Relaxed point defects in KBa3Sr4Ir4Ta4O24 (P-42m)

Each is one defect in a periodic cell, named by the atoms that it adds and removes. Nearby atoms may have rearranged, and its site needn't be the most stable one. Unless it was free, the lattice is the bulk crystal's, which may come from another functional.

One O vacancy (Ba6Ir8K2O47Sr8Ta8, net moment 1.1 μB), relaxed in r2SCAN:
79
Lattice="0 -8.024 8.0052 -8.024 0 8.0052 -16.048 -16.048 16.0104" pbc="T T T"
O -4.067 -5.994 6.003
O -4.022 -2.1 6.005
O -2.022 -6.037 8.031
O -6.026 -5.939 7.954
O -6.022 -2.134 7.999
K -7.993 -0.018 7.976
Sr -3.956 -8.068 8.063
Sr -8.071 -4.034 8.055
O -4.049 -9.999 10.03
O -2.063 -8.011 10.032
Ta -10.005 -6.063 9.984
O -3.981 -6.065 10.006
O -8.049 -5.979 10.023
Ir -6.022 -6.015 10.005
O -9.985 -4.056 9.999
O -6.067 -3.989 10.026
O -8.004 -2.057 10.007
Ir -10.032 -2.015 10.011
O -5.963 -8.065 10.079
O -6.041 -10.183 12.007
O -10.012 -10.045 12.04
Ba -7.986 -8.039 12.048
O -10.025 -6.032 11.977
Ba -11.999 -4.033 11.97
Ta -14.063 -14.061 14.035
O -12.054 -14.043 14.011
Ir -10.025 -14.033 14.011
O -7.964 -13.888 13.999
O -10.039 -12.011 14.022
Ir -6.031 -10.329 14.01
O -8.028 -10.216 13.999
O -12.001 -9.975 14.011
Ta -10.011 -10.03 14.033
O -10.061 -8.067 13.988
O -14.008 -7.984 13.983
Ta -14.056 -6.126 14.029
Ir -10.032 -6.026 14.011
K -8.047 -16.062 16.03
O -14.025 -14.05 15.994
O -10.037 -14.042 16.036
Ba -12.044 -12.047 16.01
O -14.022 -10.003 16.045
O -10.03 -10.038 15.988
O -12.073 -18.018 17.989
O -13.993 -16.089 18.014
O -10.08 -16.038 18.038
O -12.004 -14.097 18.014
O -16.075 -14.003 18.024
Ir -14.045 -14.044 18.015
O -18.009 -12.078 17.997
O -14.091 -12.016 17.95
O -16.026 -10.083 18.036
Ta -14.071 -10.028 17.99
O -18.071 -18.064 20.049
O -14.046 -18.053 19.973
Ba -16.077 -16.063 19.991
Sr -11.985 -16.092 19.958
O -18.046 -14.033 19.981
Sr -16.098 -12.054 19.959
Sr -20.098 -16.047 20.059
O -14.068 -13.943 20.074
O -21.966 -15.936 21.95
O -16.029 -22.017 22.007
O -14.094 -20.053 22.041
O -17.981 -20.042 22.028
Ta -18.037 -18.052 22.039
O -16.087 -18.087 22.002
Ir -14.048 -18.049 22.017
O -18.155 -16.087 21.988
Ba -20.03 -20.078 24.048
Sr -16.038 -20.085 24
O -18.089 -18.054 23.989
Sr -20.109 -16.051 23.964
Ta -18.034 -22.102 25.994
Ta -22.096 -18.051 25.993
Ir -18.054 -18.06 26.012
O -22.08 -22.016 28.043
Sr -24.059 -20.085 28.034
Ba -20.072 -20.068 28.024
